Relaxed surfaces of LiCa7Mg16F48 (P1)

Miller indices refer to the conventional cell with roughly a = 19.8 Å, b = 7.6 Å, c = 10.4 Å, alpha = 79.5°, beta = 141.9°, gamma = 90.0°. A slab's termination, or an adsorbate's site, needn't be the most stable one. Unless it was free, the lattice is the bulk crystal's, which may come from another functional.

A (110) slab (14 Ca, 96 F, 2 Li and 32 Mg atoms, net moment 2 μB), relaxed in r2SCAN with the first 57 atoms held:
144
Lattice="10.4692 0 0 3.8649 12.6524 0 0 0 28.015" pbc="T T F"
Mg 8.585 1.266 11.712
Mg 4.404 4.491 11.73
Mg 10.414 7.552 11.731
Mg 6.253 10.701 11.694
Ca 4.715 0.931 12.349
F 6.813 1.75 12.35
F 2.597 4.909 12.304
F 4.454 11.145 12.269
F 6.544 12.588 12.3
F 8.948 3.096 12.43
Ca 10.96 4.127 12.355
F 8.614 7.994 12.359
F 10.761 9.398 12.438
Ca 12.766 10.418 12.376
F 4.746 6.296 12.452
Li 6.751 7.046 12.681
Mg 0.88 0.403 12.893
Mg 7.138 3.643 12.909
Mg 2.911 6.787 12.905
Mg 8.924 9.856 12.922
F 9.304 0.367 13.317
F 5.104 3.582 13.332
F 11.213 6.636 13.29
F 1.305 2.21 13.447
F 7.53 5.442 13.417
F 6.92 10.018 13.35
F 3.152 8.603 13.506
F 9.342 11.69 13.477
F 6.441 7.631 14.509
F 4.622 1.299 14.661
F 10.828 4.386 14.664
F 12.68 10.79 14.687
F 2.775 6.302 14.829
F 8.906 9.41 14.843
F 4.711 12.631 14.826
F 7.122 3.27 14.88
Mg 4.998 3.118 15.227
Mg 11.198 6.206 15.201
Mg 6.861 9.37 15.186
Mg 13.105 12.594 15.232
Ca 7.287 5.882 15.58
F 7.413 0.465 15.687
F 3.177 3.58 15.726
F 9.368 6.688 15.674
F 5.061 9.905 15.716
Ca 1.198 2.537 15.762
F 5.254 4.991 15.841
F 11.448 8.092 15.818
Ca 3.056 8.908 15.791
Ca 9.281 12.058 15.787
F 9.519 1.848 15.853
F 7.21 11.203 15.92
Mg 7.732 2.289 16.446
Mg 9.657 8.521 16.409
Mg 5.412 11.728 16.443
Mg 3.458 5.428 16.467
F 8.162 4.33 17.224
F 5.208 10.353 7.606
F 9.501 7.123 7.736
F 7.558 0.838 7.768
F 3.308 3.998 7.766
F 9.748 2.937 7.875
F 5.502 6.115 7.854
F 11.679 9.218 7.873
F 7.422 12.407 7.858
Mg 5.502 12.11 8.244
Mg 7.83 2.637 8.296
Mg 3.576 5.796 8.289
Mg 9.772 8.923 8.286
F 7.901 9.463 8.517
F 5.973 3.169 8.606
F 12.181 6.285 8.641
F 3.715 7.758 8.648
Ca 5.844 8.477 8.645
F 14.104 12.625 8.598
F 1.814 1.399 8.705
F 8.009 4.611 8.719
F 9.943 10.879 8.722
Ca 3.947 2.119 8.847
Ca 10.167 5.239 8.822
Ca 12.064 11.598 8.828
Mg 8.182 11.338 9.347
Mg 10.531 1.86 9.366
Mg 6.268 5.079 9.38
Mg 12.45 8.19 9.397
F 8.58 2.013 9.942
F 4.347 5.217 9.941
F 10.487 8.293 9.945
F 6.21 11.385 9.876
F 6.837 6.904 10.033
F 4.829 0.4 10.121
F 11.092 3.555 10.121
F 12.961 9.918 10.128
F 5.728 8.938 10.871
F 3.933 2.714 11.045
F 10.056 5.795 11.004
F 11.951 12.172 11.039
F 10.573 1.092 11.21
F 6.378 4.295 11.189
F 8.226 10.568 11.19
F 12.514 7.477 11.25
F 5.786 2.441 16.917
F 11.923 5.529 16.923
F 7.577 8.436 16.854
F 13.867 11.895 16.916
F 2.029 0.82 17.121
F 3.926 7.184 17.136
F 10.053 10.286 17.115
F 0.97 3.066 18.011
F 7.222 5.92 17.997
F 2.88 9.425 18.02
F 9.241 12.646 17.997
F 7.825 1.629 18.229
F 3.447 4.686 18.233
F 9.647 7.753 18.17
F 5.378 10.958 18.194
Mg 5.845 1.72 18.811
Mg 11.917 4.778 18.804
Mg 7.755 7.927 18.786
Mg 3.453 11.115 18.769
Ca 1.924 1.411 19.337
Ca 3.775 7.743 19.338
F 5.967 8.352 19.335
Ca 10.029 10.925 19.3
F 4.05 2.096 19.403
F 7.992 9.864 19.409
F 12.172 11.594 19.401
F 10.371 0.335 19.529
F 10.137 5.222 19.496
F 12.221 6.67 19.528
F 6.1 3.525 19.595
Li 8.532 4.163 19.562
Mg 6.14 10.334 19.824
Mg 8.512 0.872 19.862
Mg 4.244 4.059 19.865
Mg 10.363 7.179 19.868
F 6.606 0.604 20.272
F 2.291 3.717 20.271
F 10.718 9.017 20.306
F 4.232 10.018 20.259
F 4.39 5.876 20.429
F 8.507 7.184 20.384
F 6.427 12.131 20.357
F 8.902 2.608 20.488

A (110) slab (14 Ca, 96 F, 2 Li and 32 Mg atoms, net moment 1.7 μB), relaxed in r2SCAN with the first 57 atoms held:
144
Lattice="10.4692 0 0 3.8649 12.6524 0 0 0 28.015" pbc="T T F"
Mg 8.585 1.266 11.712
Mg 4.404 4.491 11.73
Mg 10.414 7.552 11.731
Mg 6.253 10.701 11.694
Ca 4.715 0.931 12.349
F 6.813 1.75 12.35
F 2.597 4.909 12.304
F 4.454 11.145 12.269
F 6.544 12.588 12.3
F 8.948 3.096 12.43
Ca 10.96 4.127 12.355
F 8.614 7.994 12.359
F 10.761 9.398 12.438
Ca 12.766 10.418 12.376
F 4.746 6.296 12.452
Li 6.751 7.046 12.681
Mg 0.88 0.403 12.893
Mg 7.138 3.643 12.909
Mg 2.911 6.787 12.905
Mg 8.924 9.856 12.922
F 9.304 0.367 13.317
F 5.104 3.582 13.332
F 11.213 6.636 13.29
F 1.305 2.21 13.447
F 7.53 5.442 13.417
F 6.92 10.018 13.35
F 3.152 8.603 13.506
F 9.342 11.69 13.477
F 6.441 7.631 14.509
F 4.622 1.299 14.661
F 10.828 4.386 14.664
F 12.68 10.79 14.687
F 2.775 6.302 14.829
F 8.906 9.41 14.843
F 4.711 12.631 14.826
F 7.122 3.27 14.88
Mg 4.998 3.118 15.227
Mg 11.198 6.206 15.201
Mg 6.861 9.37 15.186
Mg 13.105 12.594 15.232
Ca 7.287 5.882 15.58
F 7.413 0.465 15.687
F 3.177 3.58 15.726
F 9.368 6.688 15.674
F 5.061 9.905 15.716
Ca 1.198 2.537 15.762
F 5.254 4.991 15.841
F 11.448 8.092 15.818
Ca 3.056 8.908 15.791
Ca 9.281 12.058 15.787
F 9.519 1.848 15.853
F 7.21 11.203 15.92
Mg 7.732 2.289 16.446
Mg 9.657 8.521 16.409
Mg 5.412 11.728 16.443
Mg 3.458 5.428 16.467
F 8.162 4.33 17.224
F 5.228 10.338 7.633
F 7.575 0.819 7.747
F 9.526 7.124 7.718
F 3.3 3.987 7.763
F 5.488 6.076 7.832
F 9.761 2.91 7.865
F 11.688 9.215 7.876
F 7.433 12.408 7.856
Mg 5.516 12.108 8.25
Mg 7.84 2.621 8.28
Mg 3.581 5.789 8.286
Mg 9.779 8.924 8.284
F 7.911 9.46 8.527
F 5.979 3.14 8.597
F 12.182 6.276 8.638
F 14.113 12.612 8.599
F 1.819 1.397 8.706
F 8.017 4.581 8.682
F 3.724 7.745 8.664
Ca 5.862 8.451 8.718
F 9.951 10.879 8.718
Ca 10.162 5.236 8.825
Ca 12.076 11.583 8.833
Ca 3.951 2.111 8.857
Mg 10.535 1.852 9.365
Mg 6.281 5.059 9.366
Mg 12.456 8.18 9.399
Mg 8.192 11.337 9.35
F 8.579 1.998 9.933
F 4.349 5.194 9.934
F 10.489 8.285 9.942
F 6.23 11.411 9.883
F 6.87 6.837 9.981
F 4.844 0.4 10.122
F 11.085 3.553 10.119
F 12.958 9.909 10.132
F 5.722 8.976 10.899
F 10.058 5.794 11.006
F 11.954 12.169 11.039
F 3.926 2.709 11.052
F 10.573 1.094 11.211
F 6.376 4.278 11.186
F 8.237 10.57 11.193
F 12.512 7.471 11.252
F 5.786 2.441 16.917
F 11.923 5.529 16.923
F 7.577 8.433 16.853
F 13.866 11.895 16.918
F 2.028 0.82 17.124
F 3.927 7.183 17.136
F 10.052 10.285 17.117
F 0.971 3.065 18.011
F 7.224 5.919 17.998
F 13.345 9.424 18.022
F 9.24 12.647 17.998
F 7.825 1.632 18.23
F 3.448 4.689 18.235
F 9.646 7.753 18.171
F 5.376 10.956 18.194
Mg 5.843 1.721 18.811
Mg 11.915 4.777 18.803
Mg 7.753 7.922 18.784
Mg 3.451 11.113 18.769
Ca 1.922 1.412 19.338
Ca 3.773 7.741 19.337
F 5.965 8.347 19.334
Ca 10.025 10.925 19.3
F 4.048 2.096 19.404
F 7.99 9.86 19.409
F 12.169 11.593 19.403
F 10.37 0.332 19.531
F 10.134 5.222 19.492
F 12.22 6.668 19.532
F 6.098 3.526 19.597
Li 8.53 4.155 19.57
Mg 6.139 10.328 19.822
Mg 8.511 0.872 19.864
Mg 4.242 4.059 19.866
Mg 10.361 7.175 19.869
F 6.604 0.606 20.273
F 2.289 3.717 20.271
F 10.712 9.015 20.31
F 4.231 10.015 20.259
F 4.387 5.874 20.434
F 8.506 7.183 20.386
F 6.426 12.127 20.357
F 8.906 2.605 20.491

A (110) slab (14 Ca, 96 F, 2 Li and 32 Mg atoms, net moment 1.4 μB), relaxed in r2SCAN with the first 56 atoms held:
144
Lattice="10.4692 0 0 3.8649 12.6524 0 0 0 28.2539" pbc="T T F"
Mg 3.607 5.854 11.747
Mg 9.807 8.942 11.722
Mg 5.47 12.105 11.707
Mg 7.849 2.677 11.753
Ca 5.896 8.618 12.101
F 6.022 3.201 12.208
F 12.255 6.315 12.247
F 7.977 9.424 12.195
F 14.14 12.641 12.236
Ca 4.025 2.141 12.308
Ca 10.276 5.273 12.283
F 10.057 10.827 12.339
Ca 12.134 11.644 12.312
F 1.954 1.286 12.441
F 8.128 4.584 12.374
F 3.863 7.727 12.362
Mg 8.266 11.256 12.93
Mg 10.625 1.811 12.964
Mg 6.341 5.025 12.967
Mg 12.536 8.163 12.988
F 6.167 11.146 13.319
F 8.606 1.958 13.398
F 4.386 5.154 13.394
F 10.527 8.247 13.403
F 4.795 0.371 13.618
F 11.11 3.555 13.617
F 12.986 9.929 13.637
F 6.771 7.066 13.745
F 10.081 5.797 14.519
F 5.823 8.664 14.509
F 3.982 2.713 14.561
F 11.961 12.171 14.576
F 10.575 1.115 14.78
F 6.398 4.338 14.754
F 12.519 7.509 14.819
F 8.21 10.581 14.755
Mg 8.585 1.266 15.231
Mg 4.404 4.491 15.25
Mg 6.253 10.701 15.214
Mg 10.414 7.552 15.25
F 2.597 4.909 15.823
F 4.454 11.145 15.788
F 6.544 12.588 15.82
Ca 4.715 0.931 15.869
F 6.813 1.75 15.869
F 8.948 3.096 15.95
Ca 10.96 4.127 15.875
F 8.614 7.994 15.879
Ca 12.766 10.418 15.895
F 4.746 6.296 15.972
F 10.761 9.398 15.957
Li 6.751 7.046 16.2
Mg 0.88 0.403 16.413
Mg 7.138 3.643 16.429
Mg 2.911 6.787 16.424
Mg 8.924 9.856 16.442
F 4.305 12.221 7.134
F 4.736 6.995 7.662
F 8.886 8.51 7.655
F 6.889 2.182 7.757
F 2.564 5.311 7.753
F 2.878 1.157 7.878
F 9.08 4.254 7.851
F 11.009 10.604 7.888
Mg 0.971 0.972 8.273
Mg 7.191 3.974 8.285
Mg 2.921 7.127 8.276
Mg 9.065 10.295 8.301
F 11.556 7.676 8.631
F 9.574 1.387 8.745
F 7.219 10.821 8.657
F 1.157 2.846 8.786
F 5.349 4.444 8.754
F 7.369 5.927 8.756
F 3.227 9.03 8.789
F 9.274 12.236 8.816
Ca 7.522 0.329 8.854
Ca 3.303 3.487 8.896
Ca 9.477 6.718 8.854
Mg 3.593 0.002 9.349
Mg 5.591 6.394 9.322
Mg 11.878 9.557 9.341
Li 5.038 9.685 9.268
Mg 9.848 3.287 9.385
F 1.615 0.128 9.866
F 3.651 6.415 9.916
F 5.968 8.188 9.895
F 9.851 9.531 9.888
F 7.911 3.35 9.951
F 10.435 5.01 10.033
F 4.134 1.74 10.095
F 12.338 11.296 10.069
F 4.993 10.365 11.04
F 7.465 0.883 11.116
F 3.246 4.033 11.142
F 9.392 7.148 11.12
F 9.929 2.726 11.332
F 11.854 8.975 11.303
F 7.488 12.08 11.305
F 5.721 5.978 11.356
F 9.301 0.4 16.877
F 5.084 3.602 16.89
F 11.215 6.7 16.86
F 6.939 10.048 16.919
F 1.301 2.197 17.046
F 7.533 5.41 17.047
F 9.401 11.688 16.951
F 3.163 8.6 17.086
F 6.525 7.629 18.046
F 10.777 4.422 18.127
F 4.695 1.243 18.175
F 12.586 10.796 18.159
F 4.715 12.416 18.236
F 7.119 3.024 18.269
F 2.797 6.162 18.25
F 8.996 9.427 18.321
Mg 5.156 3.031 18.822
Mg 11.31 6.172 18.794
Mg 6.994 9.328 18.796
Mg 13.21 12.519 18.825
Ca 7.429 5.933 19.232
Ca 9.424 12.014 19.199
Ca 1.261 2.733 19.301
Ca 3.133 9.077 19.327
F 7.568 0.385 19.435
F 3.366 3.505 19.374
F 9.545 6.664 19.4
F 5.25 9.82 19.448
F 9.661 1.756 19.519
F 5.391 4.956 19.514
F 11.569 8.076 19.511
F 7.302 11.239 19.54
Mg 7.826 2.331 19.908
Mg 3.534 5.453 19.874
Mg 9.709 8.58 19.91
Mg 5.444 11.766 19.894
F 1.639 5.156 20.303
F 7.803 8.308 20.294
F 3.535 11.502 20.316
F 1.864 0.903 20.44
F 5.964 2.22 20.417
F 8.164 4.126 20.455
F 3.79 7.243 20.462
F 10.067 10.333 20.53

A (20-1) slab (14 Ca, 96 F, 2 Li and 32 Mg atoms, net moment 2 μB), relaxed in r2SCAN with the first 72 atoms held:
144
Lattice="7.6421 0 0 3.8256 12.6643 0 0 0 32.7486" pbc="T T F"
F 7.692 4.112 12.342
F 9.487 10.372 12.311
F 3.76 4.118 12.399
F 5.824 10.331 12.468
Mg 7.612 6.074 12.748
Mg 3.827 6.072 12.836
Mg 9.548 12.303 12.78
Mg 5.746 12.261 12.87
F 7.538 7.961 13.048
F 5.788 1.551 13.109
F 1.85 1.523 13.182
F 5.71 5.983 13.156
F 1.917 6.231 13.185
F 3.832 8.237 13.218
F 3.807 12.19 13.208
F 7.666 12.376 13.299
Ca 3.819 2.485 13.969
Ca 7.641 2.641 14.037
Li 6.13 8.877 14.027
Ca 9.299 8.918 13.999
F 7.656 5.396 14.708
F 3.807 5.602 14.795
F 3.878 9.531 14.754
F 9.563 11.499 14.781
F 1.973 3.578 14.854
F 5.669 3.586 14.867
F 5.711 11.816 14.882
F 7.52 9.821 14.973
Mg 1.903 5.485 15.188
Mg 5.74 5.523 15.159
Mg 3.817 11.719 15.158
Mg 7.627 11.706 15.265
F 7.534 1.005 15.597
F 5.835 7.45 15.56
F 3.908 1 15.66
F 9.475 7.425 15.65
F 1.842 5.385 17.119
F 5.795 5.404 17.109
F 3.757 11.633 17.089
F 7.714 11.673 17.214
Mg 7.637 0.939 17.547
Mg 5.745 7.37 17.514
Mg 3.819 0.969 17.602
Mg 9.548 7.326 17.597
F 3.755 2.884 17.834
F 7.706 2.851 17.821
F 9.641 9.229 17.923
F 5.643 9.255 17.912
F 1.897 0.852 17.962
F 5.742 1.068 18.044
F 3.826 7.221 17.96
F 7.647 7.467 18.046
Ca 5.738 3.79 18.677
Ca 1.903 3.917 18.799
Ca 7.643 10.051 18.789
Ca 3.818 10.27 18.888
F 7.629 0.271 19.553
F 3.822 0.512 19.596
F 7.579 4.787 19.637
F 9.545 6.607 19.55
F 5.749 6.769 19.577
F 3.885 4.772 19.671
F 5.807 11.131 19.742
F 9.477 11.164 19.751
Mg 3.841 6.686 19.943
Mg 1.919 0.376 19.977
Mg 5.714 0.416 20.029
Mg 7.634 6.658 20.099
F 1.841 2.328 20.377
F 3.772 8.639 20.418
F 5.773 2.396 20.478
F 7.699 8.61 20.511
F 7.631 9.226 7.511
F 1.965 2.839 7.615
F 5.684 2.871 7.567
F 3.848 9.217 7.552
Mg 1.918 4.62 8.135
Mg 5.733 4.634 8.134
F 5.764 6.542 8.068
F 9.53 6.534 8.069
Mg 7.637 10.969 8.15
F 3.842 0.221 8.172
F 7.631 0.222 8.167
Mg 3.846 10.969 8.173
F 7.645 4.711 8.433
F 3.827 4.83 8.488
F 5.742 11.132 8.494
F 9.562 11.068 8.452
Ca 3.83 7.545 8.975
Ca 7.644 7.605 8.999
Ca 1.921 1.2 9.101
Ca 5.73 1.259 9.067
F 5.71 8.532 9.946
F 9.587 8.533 9.944
F 7.653 2.237 10.01
F 3.819 2.257 10.049
F 1.92 4.212 10.086
F 5.729 4.184 10.088
F 7.645 10.416 10.064
F 3.838 10.493 10.112
Mg 7.651 4.134 10.425
Mg 9.559 10.422 10.405
Mg 3.82 4.162 10.474
Mg 5.747 10.381 10.551
F 7.637 6.12 10.781
F 9.53 12.415 10.82
F 3.827 6.18 10.886
F 5.772 12.383 10.902
F 5.67 0.309 21.983
F 1.997 0.363 21.974
F 3.856 6.605 21.955
F 7.676 6.575 22.049
Mg 1.935 2.37 22.298
Mg 5.746 2.242 22.366
Mg 3.787 8.59 22.351
Mg 7.611 8.565 22.427
F 7.66 2.1 22.586
F 3.853 2.349 22.729
F 1.988 4.242 22.733
F 9.522 8.574 22.741
F 3.775 10.521 22.733
F 5.697 8.598 22.752
F 7.638 10.491 22.815
F 5.944 4.11 23.099
Li 8.268 5.365 23.411
Ca 5.714 11.435 23.673
Ca 9.525 11.469 23.744
Ca 3.828 5.274 23.91
F 3.761 8.057 24.33
F 5.724 1.655 24.367
F 1.868 1.912 24.389
F 7.591 8.066 24.406
Mg 7.624 1.819 24.503
F 7.309 3.85 24.535
F 1.886 6.212 24.629
F 3.86 12.583 24.579
F 7.563 12.589 24.599
Mg 3.793 1.828 24.657
Mg 5.683 8.126 24.735
Mg 9.498 8.125 24.691
F 5.484 6.285 24.981
F 3.855 3.558 25.313
F 5.66 9.92 25.254
F 9.53 9.902 25.269

A (10-1) slab (14 Ca, 96 F, 2 Li and 32 Mg atoms, net moment 2 μB), relaxed in r2SCAN with the first 82 atoms held:
144
Lattice="7.6421 0 0 -1.9111 13.0711 0 0 0 33.8615" pbc="T T F"
F 1.973 10.081 12.117
F 5.669 10.096 12.12
F 5.684 4.53 12.193
Ca -0.001 8.844 12.247
F 1.968 4.58 12.278
Ca 3.819 8.689 12.315
F -1.847 12.976 12.313
F 1.842 12.97 12.333
F 5.788 7.423 12.414
F 1.85 7.457 12.484
F 0.018 2.642 12.991
F 3.814 2.512 13.092
Mg 5.752 2.854 13.301
Mg 1.903 2.95 13.428
Mg 5.723 5.88 13.592
Mg 1.921 5.918 13.685
F 3.841 6.31 13.892
F -0.019 6.118 13.966
F 1.848 1.338 14.485
F 5.796 1.352 14.52
F -0.109 8.875 14.507
Ca 3.814 0.132 14.552
F 3.908 8.917 14.554
Ca -1.904 13.027 14.562
F 5.662 4.223 14.688
F 0.064 11.761 14.668
F 3.755 11.792 14.653
F 1.999 4.31 14.826
F 1.885 7.09 15.379
F 5.737 6.8 15.543
Mg -0.008 7.226 15.638
Mg 3.802 7.295 15.721
Mg -0.005 10.259 15.882
Mg 3.819 10.32 15.898
F 5.742 10.711 16.127
F 1.897 10.504 16.229
F 3.753 0.206 16.791
F 0.042 0.327 16.81
F 0.007 3.435 16.87
Ca 5.474 4.471 16.902
F 3.694 5.799 16.903
F 3.713 3.122 16.956
Li 2.304 4.463 16.952
F 0.052 5.441 16.967
F -0.068 8.582 17.015
F 3.889 8.702 17.071
F 3.822 11.47 17.59
F -0.013 11.275 17.737
Mg 1.919 11.657 17.949
Mg 5.714 11.722 17.955
Mg 3.787 1.619 18.136
Mg 0.002 1.682 18.196
F 5.734 2.046 18.318
F 1.884 1.856 18.479
F 2.01 4.616 19.04
F 5.65 4.665 19.12
Ca -0.007 8.974 19.238
F 1.981 10.186 19.188
F 5.651 10.214 19.17
F 7.576 0.033 19.331
F 1.818 7.568 19.318
F 5.815 7.558 19.345
Ca 3.817 8.752 19.331
F 1.955 13.057 19.297
F -0.019 2.798 19.874
F 3.831 2.594 19.966
Mg 1.915 3.011 20.179
Mg 5.72 3.006 20.227
Mg 1.92 5.993 20.428
Mg 5.722 6.024 20.517
F 3.821 6.449 20.72
F 0 6.219 20.842
F 1.843 1.479 21.401
F 5.789 1.464 21.398
Ca 3.815 0.227 21.528
F -0.053 8.985 21.474
Ca -0.007 0.072 21.596
F 1.97 4.359 21.594
F 5.658 4.353 21.614
F 3.873 9.034 21.559
F 0.051 11.877 21.695
F 3.756 11.911 21.765
F 3.645 11.557 7.344
F 5.994 0.389 7.518
F 2.117 1.302 7.558
F 0.007 8.633 7.562
F 3.803 8.663 7.597
F -0.099 11.734 7.707
Ca 1.763 12.921 7.688
Li 0.7 0.217 8.006
F 1.923 6.45 8.44
F 5.729 6.48 8.519
Mg 0.042 7.136 8.717
Mg 3.788 7.157 8.743
Mg -0.046 10.12 8.775
Mg 3.816 10.142 8.813
F 1.891 10.605 9.057
F 5.703 10.411 9.182
F 0.159 0.197 9.794
F 3.789 0.204 9.845
F -0.064 3.126 9.972
F 3.91 3.127 9.995
Ca 5.739 4.57 10.004
F 0.049 5.712 10.047
Ca 1.922 4.411 10.068
F 3.788 5.734 10.075
F 0.059 8.539 10.056
F 3.733 8.568 10.095
F 3.809 11.385 10.522
F 0.006 11.193 10.667
Mg 1.906 11.59 10.927
Mg 5.733 11.597 10.868
Mg 0.028 1.563 11.17
Mg 3.817 1.579 11.217
F 1.925 2.03 11.432
F 5.74 1.814 11.529
F 1.924 6.98 22.345
F 5.716 6.925 22.39
Mg 0.004 7.349 22.662
Mg 3.815 7.398 22.728
Mg -0.004 10.341 22.951
Mg 3.814 10.375 23.007
F 5.735 10.88 23.236
F 1.896 10.756 23.329
F 3.803 0.477 23.741
F 0.004 0.501 23.768
F 3.83 3.24 23.824
F -0.017 3.254 23.839
Ca 1.908 4.469 23.777
Ca 5.726 4.508 23.799
F 0.015 5.803 23.89
F 3.801 5.81 23.902
F -0.04 8.729 23.973
F 3.85 8.764 24.048
F -0.015 11.519 24.84
F 3.824 11.537 24.83
Mg 1.897 11.981 24.907
Mg 5.733 12.003 24.925
Mg 3.82 1.841 25.156
Mg -0.008 1.858 25.173
F 1.91 2.49 25.415
F 5.723 2.486 25.437
F 3.816 0.267 26.236
F -0.003 0.285 26.259

A (010) slab (14 Ca, 96 F, 2 Li and 32 Mg atoms, net moment 2 μB), relaxed in r2SCAN with the first 67 atoms held:
144
Lattice="10.4692 0 0 -5.2133 12.1379 0 0 0 30.4255" pbc="T T F"
Ca 2.031 2.62 12.018
F -2.374 6.95 11.991
F 5.573 0.869 12.132
Ca 4.715 8.85 12.233
F 1.305 10.527 12.392
F -1.349 4.577 12.516
F -0.002 2.042 12.744
F 2.679 8.008 12.766
F 1.866 0.082 12.952
Mg 8.671 2.76 13.004
Mg 0.88 8.732 12.982
F 4.345 5.754 13.054
Mg 10.212 0.158 13.322
F 6.662 3.068 13.296
F -1.165 8.946 13.348
Mg 2.388 6.117 13.359
F 8.39 0.823 13.464
F 0.589 6.811 13.573
F 4.622 10.483 13.91
F 1.958 4.046 13.958
Ca -1.568 6.278 14.08
Ca 1.198 12.13 14.095
F 5.477 7.953 14.246
F 2.906 2.3 14.256
F -0.95 11.619 14.567
F 6.896 5.481 14.718
Mg 2.476 0.184 14.797
Mg 5.059 6.135 14.85
F 0.846 9.5 14.806
F 8.654 3.281 14.878
F 0.521 0.536 15.072
F 3.055 6.513 15.106
Mg 6.549 3.565 15.205
Mg -1.229 9.704 15.159
F -3.056 10.393 15.228
F 4.749 4.289 15.464
F 6.216 1.709 15.62
F -1.654 7.915 15.753
Ca 5.416 9.585 15.921
F -0.713 5.447 16.05
F 2.032 11.496 16.175
Li 2.886 3.699 16.273
F 0.881 2.955 16.519
F 3.345 8.963 16.523
Mg -0.954 3.617 16.606
Mg 1.547 9.694 16.647
F 2.533 0.653 16.653
F 5.041 6.878 16.677
F -0.472 10.064 16.917
Mg 0.539 1.064 16.969
F 7.348 3.716 17.008
Mg 2.996 7.043 16.98
F 1.196 7.785 17.104
F 9.201 1.736 17.197
F 2.576 5.232 17.429
F 5.373 11.352 17.432
Ca 7.095 1.127 17.691
Ca -0.809 7.014 17.741
F 3.665 2.814 17.799
F 6.186 8.895 18.012
F 7.583 6.363 18.234
F 5.084 0.328 18.346
Mg 3.273 1.051 18.422
F -1.09 4.33 18.457
Mg 5.792 7.054 18.469
F 1.496 10.173 18.532
F 3.693 7.189 18.85
F -1.046 7.698 7.483
F 5.895 8.338 7.536
Mg -2.836 7.831 8.071
Ca 4.297 7.513 8.816
F 8.423 3.535 8.919
F 6.947 6.306 8.908
F 1.926 7.268 8.91
F 0.51 9.892 8.923
F 9.864 1.062 9.003
Mg 0.03 8.068 9.119
Li 0.983 1.908 9.245
F 3.607 5.34 9.342
F -4.127 10.955 9.335
Mg 8.05 1.768 9.407
Mg 4.505 11.307 9.642
F 6.098 1.666 9.684
Mg 1.648 5.463 9.725
F -0.184 6.092 9.694
F -1.979 8.469 9.651
F 2.667 11.915 9.663
F 1.28 3.58 9.912
F 4.064 9.448 9.951
Ca -2.209 5.229 10.402
Ca 0.556 11.456 10.45
F 2.05 1.056 10.459
F 6.211 4.479 10.947
F 4.876 7.067 10.87
F -1.516 10.755 11.079
Mg -3.359 11.365 11.08
F 8.005 2.357 11.236
Mg 4.431 5.197 11.177
F 0.108 8.387 11.171
Mg 5.963 2.609 11.478
F 4.096 3.274 11.493
Mg -1.872 8.779 11.544
F 5.033 11.572 11.493
F 2.304 5.405 11.552
F -3.663 9.534 11.777
F 1.285 1.342 18.797
Mg 7.35 4.485 18.807
F 5.505 5.092 18.852
Mg -0.512 10.542 18.885
F -2.266 11.33 19.078
F -1.05 8.693 19.21
Ca 3.406 4.431 19.28
F 7.019 2.66 19.405
F 0.198 6.349 19.631
Ca -4.392 10.638 19.598
F 1.427 3.812 20.14
F 4.001 9.718 20.08
F 3.399 1.923 20.216
F 7.659 0.087 20.282
Mg -0.341 4.593 20.33
Mg 2.186 10.343 20.326
F 5.759 7.346 20.382
F 8.075 4.941 20.572
Mg 1.095 1.913 20.73
F 0.255 10.331 20.742
Mg 3.856 7.826 20.781
F -0.713 2.717 20.851
F 0.438 0.163 20.985
Ca -0.175 7.946 21.142
F 2.024 8.464 21.063
F 3.153 5.881 21.193
F -3.559 9.6 21.362
Ca 7.668 2.06 21.47
F 4.327 4.299 21.471
Mg 3.869 2.449 21.987
F -0.383 5.59 22.042
Mg 6.453 7.93 22.146
F -2.064 7.515 22.166
F 5.59 1.854 22.258
F 2.08 2.204 22.4
Mg -2.309 5.464 22.476
F 4.601 8.28 22.469
F 8.014 3.646 22.943
F 6.52 6.218 23.022
